Relaxed point defects in ScNi3 (Pm-3m)

Each is one defect in a periodic cell, named by the atoms that it adds and removes. Nearby atoms may have rearranged, and its site needn't be the most stable one. Unless it was free, the lattice is the bulk crystal's, which may come from another functional.

One Sc vacancy (Ni48Sc15, net moment 11.2 μB), relaxed in r2SCAN:
63
Lattice="-7.3456 -7.3456 0 0 7.3456 7.3456 -7.3456 0 -7.3456" pbc="T T T"
Ni -7.346 -1.757 -5.588
Ni -5.588 0 -5.588
Sc -11.018 -3.673 -3.673
Sc -7.346 -3.673 -3.673
Ni -9.177 -1.832 -3.68
Ni -5.514 -1.832 -3.68
Sc -7.346 0 -3.662
Sc -3.673 0 -3.673
Ni -9.177 1.832 -3.68
Ni -5.514 1.832 -3.68
Ni -7.346 -5.588 -1.757
Ni -9.177 -3.68 -1.832
Ni -5.514 -3.68 -1.832
Ni -11.026 -1.832 -1.832
Ni -7.346 -1.838 -1.838
Ni -3.666 -1.832 -1.832
Ni -9.184 0 -1.838
Ni -5.508 0 -1.838
Ni -1.757 0 -1.757
Ni -11.026 1.832 -1.832
Ni -7.346 1.838 -1.838
Ni -3.666 1.832 -1.832
Ni -9.177 3.68 -1.832
Ni -5.514 3.68 -1.832
Ni -5.588 -5.588 0
Sc -7.346 -3.662 0
Sc -3.673 -3.673 0
Ni -9.184 -1.838 0
Ni -5.508 -1.838 0
Ni -1.757 -1.757 0
Sc -11.007 0 0
Sc -7.346 0 0
Sc -3.684 0 0
Ni -9.184 1.838 0
Ni -5.508 1.838 0
Ni -1.757 1.757 0
Sc -7.346 3.662 0
Sc -3.673 3.673 0
Ni -5.588 5.588 0
Ni -9.177 -3.68 1.832
Ni -5.514 -3.68 1.832
Ni -11.026 -1.832 1.832
Ni -7.346 -1.838 1.838
Ni -3.666 -1.832 1.832
Ni -9.184 0 1.838
Ni -5.508 0 1.838
Ni -1.757 0 1.757
Ni -11.026 1.832 1.832
Ni -7.346 1.838 1.838
Ni -3.666 1.832 1.832
Ni 0 1.757 1.757
Ni -9.177 3.68 1.832
Ni -5.514 3.68 1.832
Ni -9.177 -1.832 3.68
Ni -5.514 -1.832 3.68
Sc -7.346 0 3.662
Sc -3.673 0 3.673
Ni -9.177 1.832 3.68
Ni -5.514 1.832 3.68
Sc -3.673 3.673 3.673
Sc 0 3.673 3.673
Ni -5.588 0 5.588
Ni 0 5.588 5.588

One Ni vacancy (Ni47Sc16, net moment 8.4 μB), relaxed in r2SCAN:
63
Lattice="-7.3456 -7.3456 0 0 7.3456 7.3456 -7.3456 0 -7.3456" pbc="T T T"
Ni -12.783 -3.67 -5.509
Ni -7.346 -1.81 -5.509
Sc -7.346 0.089 -3.762
Ni -12.783 -5.509 -3.67
Sc -10.985 -3.659 -3.659
Sc -7.346 -3.663 -3.663
Ni -12.875 -1.865 -3.673
Ni -9.162 -1.808 -3.673
Ni -5.53 -1.808 -3.673
Ni -12.875 -3.673 -1.865
Ni -9.162 0.001 -1.865
Ni -5.53 0.001 -1.865
Ni -7.346 1.836 -1.863
Ni -7.346 -5.509 -1.81
Ni -9.162 -3.673 -1.808
Ni -5.53 -3.673 -1.808
Ni -11.018 -1.836 -1.836
Ni -7.346 -1.836 -1.836
Ni -3.673 -1.836 -1.836
Ni -12.875 0.001 -1.808
Ni -1.816 0.001 -1.808
Ni -3.673 1.836 -1.836
Ni -9.162 -1.865 0.001
Ni -5.53 -1.865 0.001
Ni -12.875 -1.808 0.001
Ni -1.816 -1.808 0.001
Sc -10.985 -0.014 -0.014
Sc -7.346 -0.01 -0.01
Sc -3.707 -0.014 -0.014
Ni -12.783 1.836 -0.002
Ni -9.168 1.836 -0.008
Ni -5.523 1.836 -0.008
Ni -1.908 1.836 -0.002
Sc -10.985 3.687 -0.014
Sc -7.346 3.683 -0.01
Sc -3.707 3.687 -0.014
Sc -7.346 -3.762 0.089
Sc 0 0.089 0.089
Ni -7.346 -1.863 1.836
Ni -3.673 -1.836 1.836
Ni -12.783 -0.002 1.836
Ni -9.168 -0.008 1.836
Ni -5.523 -0.008 1.836
Ni -1.908 -0.002 1.836
Ni -11.005 1.836 1.836
Ni -7.346 1.836 1.836
Ni -3.686 1.836 1.836
Ni -9.168 3.681 1.836
Ni -5.523 3.681 1.836
Ni -1.908 3.675 1.836
Ni -3.673 5.509 1.836
Sc 0 3.583 3.583
Sc -10.985 -0.014 3.687
Sc -7.346 -0.01 3.683
Sc -3.707 -0.014 3.687
Ni -9.168 1.836 3.681
Ni -5.523 1.836 3.681
Ni -1.908 1.836 3.675
Sc -3.707 3.687 3.687
Ni -1.816 5.48 3.672
Ni -3.673 1.836 5.509
Ni -1.816 3.672 5.48
Ni 0 5.509 5.509
